Relaxed surfaces of Sc6Ti20WC26 (Fm-3m)

Miller indices refer to the conventional cell with roughly a = 13.2 Å. A slab's termination, or an adsorbate's site, needn't be the most stable one. Unless it was free, the lattice is the bulk crystal's, which may come from another functional.

A (100) slab (52 C, 12 Sc, 40 Ti and 2 W atoms, net moment 2 μB), relaxed in r2SCAN with the first 35 atoms held:
106
Lattice="9.3211 0 0 0 9.3211 0 0 0 25.9561" pbc="T T F"
C 3.106 0 11.845
C 6.215 0 11.845
Ti 4.661 1.54 11.835
Ti 1.555 1.555 11.841
Ti 7.766 1.555 11.841
C 0 3.106 11.845
C 3.075 3.075 11.798
C 6.247 3.075 11.798
Ti 1.54 4.661 11.835
Sc 4.661 4.661 11.752
Ti 7.781 4.661 11.835
C 0 6.215 11.845
C 3.075 6.247 11.798
C 6.247 6.247 11.798
Ti 1.555 7.766 11.841
Ti 4.661 7.781 11.835
Ti 7.766 7.766 11.841
C 0 0 11.915
W 0 0 14.041
Ti 3.111 0 14.041
Ti 6.21 0 14.041
C 1.503 1.503 14.041
C 4.661 1.488 14.041
C 7.818 1.503 14.041
Sc 3.042 3.042 14.041
Sc 6.279 3.042 14.041
Ti 0 3.111 14.041
C 1.488 4.661 14.041
C 7.833 4.661 14.041
Ti 0 6.21 14.041
Sc 3.042 6.279 14.041
Sc 6.279 6.279 14.041
C 1.503 7.818 14.041
C 4.661 7.833 14.041
C 7.818 7.818 14.041
C 3.198 0 7.449
C 6.123 0 7.449
Sc 1.648 1.648 7.388
Sc 7.673 1.648 7.388
C 0 3.198 7.449
C 0 6.123 7.449
Sc 1.648 7.673 7.388
Sc 7.673 7.673 7.388
C 3.177 3.177 7.455
C 6.144 3.177 7.455
C 3.177 6.144 7.455
C 6.144 6.144 7.455
Ti 4.661 1.556 7.596
Ti 1.556 4.661 7.596
Ti 7.765 4.661 7.596
Ti 4.661 7.765 7.596
W 4.661 4.661 7.657
C 1.584 1.584 9.649
C 7.737 1.584 9.649
C 4.661 4.661 9.583
C 1.584 7.737 9.649
C 7.737 7.737 9.649
Sc 0 0 9.706
Ti 3.094 0 9.659
Ti 6.227 0 9.659
C 4.661 1.55 9.656
Ti 0 3.094 9.659
Ti 3.075 3.075 9.697
Ti 6.246 3.075 9.697
C 1.55 4.661 9.656
C 7.771 4.661 9.656
Ti 0 6.227 9.659
Ti 3.075 6.246 9.697
Ti 6.246 6.246 9.697
C 4.661 7.771 9.656
C 0 0 16.2
C 3.096 0 16.24
C 6.225 0 16.24
Ti 1.541 1.541 16.248
Ti 4.661 1.546 16.206
Ti 7.78 1.541 16.248
C 0 3.096 16.24
Ti 1.546 4.661 16.206
Ti 7.775 4.661 16.206
C 0 6.225 16.24
Ti 1.541 7.78 16.248
Ti 4.661 7.775 16.206
Ti 7.78 7.78 16.248
C 3.077 3.077 16.282
C 6.244 3.077 16.282
Sc 4.661 4.661 16.329
C 3.077 6.244 16.282
C 6.244 6.244 16.282
Ti 3.134 0 18.302
Ti 6.187 0 18.302
Ti 0 3.134 18.302
Ti 0 6.187 18.302
C 4.661 1.537 18.403
C 1.608 1.608 18.42
C 7.713 1.608 18.42
Ti 3.097 3.097 18.355
Ti 6.224 3.097 18.355
C 1.537 4.661 18.403
C 7.784 4.661 18.403
Ti 3.097 6.224 18.355
Ti 6.224 6.224 18.355
C 1.608 7.713 18.42
C 7.713 7.713 18.42
C 4.661 7.784 18.403
Sc 0 0 18.519
C 4.661 4.661 18.553
